Relaxed structures: P21/m V2O5(001) on P63/mmc Zr2N2S(0001)

1 cell of V2O5(001) on 2 of Zr2N2S(0001), with [010] along [11-20]; the film is strained by +1.8% and +0.1% in the plane and +0.0% along its normal. The learned potential PET-MAD placed the film on the substrate, for up to three pairs of terminations. DFT then relaxed up to 6 Å on each side of the interface, with the rest of the substrate held and the rest of the film rigid, and the same atoms of each slab alone.

The interface (16 N, 30 O, 8 S, 12 V and 16 Zr atoms), relaxed in r2SCAN+rVV10:
82
Lattice="3.6117 0 0 0 6.2557 0 0 0 60.48" pbc="T T F"
N 1.808 1.052 6.881
N 0.002 4.18 6.881
Zr 0.002 2.092 7.42
Zr 1.808 5.22 7.42
S 0 0.002 9.294
S 1.806 3.13 9.294
Zr 3.609 2.085 11.19
Zr 1.803 5.213 11.19
N 1.806 1.043 11.625
N 0 4.17 11.625
N 0 2.085 13.366
N 1.806 5.213 13.366
Zr 1.806 1.043 13.811
Zr 0 4.17 13.811
S 0 0 15.706
S 1.806 3.128 15.706
Zr 1.806 1.043 17.601
Zr 0 4.17 17.601
N 0 2.085 18.046
N 1.806 5.213 18.046
N 1.806 1.043 19.787
N 0 4.17 19.787
Zr 0 2.085 20.232
Zr 1.806 5.213 20.232
S 0 0 22.127
S 1.806 3.128 22.127
Zr 0 2.085 24.022
Zr 1.806 5.213 24.022
N 1.806 1.043 24.467
N 0 4.17 24.467
N 0 2.087 26.194
N 1.806 5.212 26.192
Zr 1.806 1.042 26.665
Zr 0 4.171 26.673
S 1.806 3.134 28.527
S 0 6.249 28.496
Zr 1.807 1.044 30.387
Zr 0.001 4.162 30.537
N 0.001 2.038 30.9
N 1.807 5.249 30.853
O 0.003 4.225 32.738
O 0.002 0.208 34.089
V 0.004 4.659 34.289
O 1.808 4.621 34.827
O 0.002 2.731 34.973
V 0.002 1.208 35.538
O 1.808 0.894 35.938
O 0.003 5.272 36.392
V 1.809 4.98 36.863
O 1.809 3.444 37.414
O 0.002 1.566 37.565
V 1.808 1.576 38.147
O 1.809 5.972 38.257
O 0.004 4.323 39.649
O 1.808 1.917 39.669
O 0.002 0.207 41.081
V 0.003 4.65 41.19
O 1.808 4.592 41.788
O 0.002 2.701 41.86
V 0 1.226 42.506
O 1.808 0.949 42.924
O 0.001 5.261 43.383
V 1.81 4.979 43.804
O 0.002 1.613 44.523
O 1.807 3.505 44.452
V 1.809 1.553 45.121
O 1.807 5.996 45.23
O 0.004 4.286 46.643
O 1.808 1.88 46.663
O 0.002 0.169 48.075
V 0.004 4.611 48.173
O 1.803 4.569 48.759
O 3.606 2.701 48.92
V 3.604 1.182 49.487
O 1.804 0.874 49.888
O 3.608 5.227 50.394
V 1.797 4.927 50.806
O 1.798 3.407 51.37
O 0.003 1.531 51.513
V 1.824 1.494 52.107
O 1.803 5.92 52.231
O 1.833 1.9 53.609

The strained slab of P21/m V2O5(001) alone (30 O and 12 V atoms), relaxed in r2SCAN+rVV10:
42
Lattice="3.6117 0 0 0 6.2557 0 0 0 34.56" pbc="T T F"
O 0.005 4.191 6.843
O 0.006 0.194 8.21
V 0.006 4.6 8.345
O 1.811 4.584 8.923
O 0.005 2.701 9.089
V 0.005 1.167 9.636
O 1.811 0.867 10.07
O 0.005 5.263 10.535
V 1.81 4.953 10.97
O 1.811 3.42 11.519
O 0.006 1.544 11.688
V 1.813 1.524 12.263
O 1.812 5.939 12.387
O 1.814 1.878 13.784
O 0.01 4.284 13.764
O 0.008 0.168 15.197
V 0.009 4.611 15.306
O 1.814 4.554 15.903
O 0.008 2.663 15.976
V 0.006 1.188 16.622
O 1.814 0.911 17.039
O 0.007 5.222 17.498
V 1.816 4.94 17.919
O 0.008 1.574 18.638
O 1.813 3.467 18.567
V 1.815 1.514 19.236
O 1.814 5.957 19.346
O 1.814 1.841 20.778
O 0.01 4.247 20.758
O 0.008 0.131 22.191
V 0.01 4.573 22.288
O 1.81 4.53 22.874
O 0.001 2.662 23.035
V 3.61 1.144 23.603
O 1.81 0.835 24.004
O 0.002 5.188 24.509
V 1.803 4.888 24.921
O 1.804 3.369 25.485
O 0.009 1.493 25.628
V 1.83 1.456 26.222
O 1.809 5.882 26.346
O 1.839 1.861 27.724
